Relaxed crystal structures

Mg5SeS4 (I4/mmm), relaxed in r2SCANh:
{"group": "I4/mmm", "cell": {"a": 3.718, "c": 26.251}, "sites": [["Mg", "2a", 0, 0, 0], ["Mg", "4e", 0, 0, 0.2003], ["Mg", "4e", 0, 0, 0.3964], ["Se", "2b", 0, 0, 0.5], ["S", "4e", 0, 0, 0.1018], ["S", "4e", 0, 0, 0.2989]]}

Rb2Mg2S3 (C2/m), relaxed in r2SCAN:
{"group": "C2/m", "cell": {"a": 13.735, "b": 4.133, "c": 8.172, "beta": 123.26}, "sites": [["Rb", "4i", 0.4351, 0, 0.6502], ["Mg", "4i", 0.1915, 0, 0.0697], ["S", "2a", 0, 0, 0], ["S", "4i", 0.194, 0, 0.7649]]}

Mg4HgS5 (R3m), relaxed in r2SCAN:
{"group": "R3m", "cell": {"a": 4.044, "c": 49.432}, "sites": [["Mg", "3a", 0, 0, 0], ["Mg", "3a", 0, 0, 0.1969], ["Mg", "3a", 0, 0, 0.3988], ["Mg", "3a", 0, 0, 0.7978], ["Hg", "3a", 0, 0, 0.597], ["S", "3a", 0, 0, 0.1472], ["S", "3a", 0, 0, 0.3492], ["S", "3a", 0, 0, 0.5454], ["S", "3a", 0, 0, 0.7482], ["S", "3a", 0, 0, 0.9505]]}

Mg4HgS5 (Cmc21), relaxed in r2SCAN:
{"group": "Cmc2_1", "cell": {"a": 20.271, "b": 7.014, "c": 6.556}, "sites": [["Hg", "4a", 0, 0.3262, 0], ["Mg", "8b", 0.2015, 0.3344, 0.0013], ["Mg", "8b", 0.3978, 0.3325, 0.0006], ["S", "4a", 0, 0.3215, 0.393], ["S", "8b", 0.2004, 0.3358, 0.377], ["S", "8b", 0.3949, 0.3392, 0.3742]]}

Mg5SeS4 (R-3m), relaxed in r2SCAN:
{"group": "R-3m", "cell": {"a": 3.717, "c": 45.538}, "sites": [["Se", "3a", 0, 0, 0], ["Mg", "6c", 0, 0, 0.2979], ["Mg", "6c", 0, 0, 0.101], ["Mg", "3b", 0, 0, 0.5], ["S", "6c", 0, 0, 0.4015], ["S", "6c", 0, 0, 0.1995]]}
